Relaxed crystal structures

BaV2O6 (C222), relaxed in r2SCAN+U:
{"group": "C222", "cell": {"a": 8.484, "b": 12.667, "c": 7.929}, "sites": [["Ba", "2a", 0, 0, 0], ["Ba", "4h", 0, 0.1638, 0.5], ["V", "4k", 0.25, 0.25, 0.9342], ["V", "8l", 0.176, 0.4266, 0.2599], ["O", "4j", 0, 0.5, 0.2457], ["O", "8l", 0.0938, 0.2259, 0.8176], ["O", "8l", 0.1671, 0.001, 0.7006], ["O", "8l", 0.1685, 0.3402, 0.4125], ["O", "8l", 0.2248, 0.3668, 0.0615]]}
